Relaxed surfaces of FeSiNi6 (P4/mmm)

Miller indices refer to the conventional cell with roughly a = 3.5 Å, c = 7.0 Å. A slab's termination, or an adsorbate's site, needn't be the most stable one. Unless it was free, the lattice is the bulk crystal's, which may come from another functional.

A (112) slab (6 Fe, 36 Ni and 6 Si atoms, net moment 37.6 μB), relaxed in r2SCAN:
48
Lattice="4.9479 0 0 0 8.5372 0 0 0 24.2472" pbc="T T F"
Ni 0 1.393 7.112
Si 2.474 1.403 7.101
Ni 1.252 3.512 7.099
Ni 3.696 3.512 7.099
Fe 0 5.668 7.086
Ni 2.474 5.677 7.114
Ni 1.23 7.852 7.148
Ni 3.718 7.852 7.148
Ni 1.234 2.073 9.104
Ni 3.714 2.073 9.104
Ni 0 4.236 9.081
Fe 2.474 4.238 9.061
Ni 1.234 6.389 9.104
Ni 3.714 6.389 9.104
Si 0 8.505 9.088
Ni 2.474 8.495 9.142
Ni 1.231 0.651 11.115
Ni 3.717 0.651 11.115
Fe 0 2.805 11.12
Ni 2.474 2.804 11.107
Ni 1.238 4.957 11.119
Ni 3.71 4.957 11.119
Ni 0 7.075 11.108
Si 2.474 7.068 11.123
Ni 0 1.366 13.14
Fe 2.474 1.365 13.127
Ni 1.243 3.519 13.133
Ni 3.705 3.519 13.133
Si 0 5.639 13.124
Ni 2.474 5.632 13.139
Ni 1.236 7.75 13.128
Ni 3.712 7.75 13.128
Ni 1.24 2.096 15.144
Ni 3.708 2.096 15.144
Ni 0 4.212 15.105
Ni 1.24 6.318 15.143
Ni 3.708 6.318 15.143
Si 2.474 4.202 15.16
Fe 0 8.469 15.186
Ni 2.474 8.471 15.166
Ni 1.222 0.658 17.148
Ni 3.726 0.658 17.148
Si 0 2.767 17.146
Ni 2.474 2.777 17.135
Ni 1.244 4.855 17.099
Ni 3.704 4.855 17.099
Ni 0 7.03 17.133
Fe 2.474 7.039 17.161

A (001) slab (2 Fe, 12 Ni and 2 Si atoms, net moment 12.4 μB), relaxed in r2SCAN with the first 8 atoms held:
16
Lattice="3.4987 0 0 0 3.4987 0 0 0 26.3381" pbc="T T F"
Fe 0 0 10.549
Ni 1.749 1.749 10.549
Ni 1.749 0 12.311
Ni 0 1.749 12.311
Si 0 0 14.027
Ni 1.749 1.749 14.027
Ni 1.749 0 15.743
Ni 0 1.749 15.743
Ni 1.749 1.749 7.005
Si 0 0 7.215
Ni 1.749 0 8.781
Ni 0 1.749 8.781
Ni 1.749 1.749 17.496
Fe 0 0 17.551
Ni 1.749 0 19.199
Ni 0 1.749 19.199

A (113) slab (7 Fe, 42 Ni and 7 Si atoms, net moment 43.9 μB), relaxed in r2SCAN with the first 20 atoms held:
56
Lattice="4.9479 0 0 2.474 10.1729 0 0 0 25.5774" pbc="T T F"
Ni 1.237 0.845 10.86
Ni 3.711 0.845 10.86
Fe 2.474 2.953 11.3
Ni 4.948 2.953 11.3
Ni 1.237 5.061 11.74
Ni 3.711 5.061 11.74
Ni 2.474 7.137 12.146
Si 4.948 7.137 12.146
Ni 3.711 9.213 12.552
Ni 6.185 9.213 12.552
Ni 2.474 1.148 12.992
Fe 4.948 1.148 12.992
Ni 1.237 3.256 13.432
Ni 3.711 3.256 13.432
Si 2.474 5.332 13.838
Ni 4.948 5.332 13.838
Ni 3.711 7.408 14.244
Ni 6.185 7.408 14.244
Ni 2.474 9.516 14.684
Fe 4.948 9.516 14.684
Ni 2.474 2.287 7.211
Si 4.948 2.603 7.221
Ni 1.251 4.518 7.519
Ni 3.697 4.518 7.519
Fe 2.474 6.617 7.94
Ni 4.948 6.589 7.963
Ni 3.689 8.721 8.425
Ni 6.206 8.721 8.425
Ni 4.948 0.667 8.548
Si 2.474 0.537 8.752
Ni 1.248 2.666 9.226
Ni 3.7 2.666 9.226
Ni 2.474 4.792 9.608
Fe 4.948 4.774 9.585
Ni 3.711 6.88 10.055
Ni 6.185 6.88 10.055
Si 2.474 8.974 10.434
Ni 4.948 8.931 10.49
Ni 1.236 1.45 15.113
Ni 3.712 1.45 15.113
Ni 2.474 3.531 15.495
Si 4.948 3.515 15.538
Ni 3.711 5.594 15.923
Ni 6.184 5.594 15.923
Fe 2.474 7.745 16.396
Ni 4.948 7.703 16.364
Ni 3.732 9.843 16.832
Ni 6.164 9.843 16.832
Si 2.474 1.713 17.212
Ni 4.948 1.722 17.203
Ni 1.23 3.756 17.562
Ni 3.718 3.756 17.562
Fe 4.948 5.845 18.038
Ni 2.474 5.857 18.01
Ni 3.73 7.894 18.401
Ni 6.166 7.894 18.401

A (111) slab (5 Fe, 30 Ni and 5 Si atoms, net moment 31.8 μB), relaxed in r2SCAN with the first 16 atoms held:
40
Lattice="4.9479 0 0 2.474 7.3839 0 0 0 25.2199" pbc="T T F"
Si 2.474 2.449 10.566
Ni 4.948 2.449 10.566
Ni 1.237 0.417 11.157
Ni 3.711 0.417 11.157
Fe 2.474 5.726 11.732
Ni 4.948 5.726 11.732
Ni 1.237 3.651 12.307
Ni 3.711 3.651 12.307
Ni 2.474 1.62 12.897
Si 4.948 1.62 12.897
Ni 3.711 6.972 13.488
Ni 6.185 6.972 13.488
Ni 2.474 4.897 14.063
Fe 4.948 4.897 14.063
Ni 1.237 2.822 14.638
Ni 3.711 2.822 14.638
Fe 2.474 7.314 7.164
Ni 4.948 7.328 7.183
Ni 3.722 5.294 7.69
Ni 6.174 5.294 7.69
Ni 2.474 3.265 8.252
Si 4.948 3.309 8.253
Ni 1.22 1.292 8.77
Ni 3.728 1.292 8.77
Ni 2.474 6.566 9.397
Fe 4.948 6.579 9.385
Ni 3.706 4.482 9.995
Ni 6.19 4.482 9.995
Si 2.474 0.805 15.235
Ni 4.948 0.8 15.211
Ni 3.709 6.135 15.782
Ni 6.187 6.135 15.782
Fe 2.474 4.032 16.439
Ni 4.948 4.046 16.42
Ni 1.242 1.977 16.955
Ni 3.706 1.977 16.955
Si 2.474 7.383 17.521
Ni 4.948 7.38 17.493
Ni 3.688 5.401 18.018
Ni 6.208 5.401 18.018
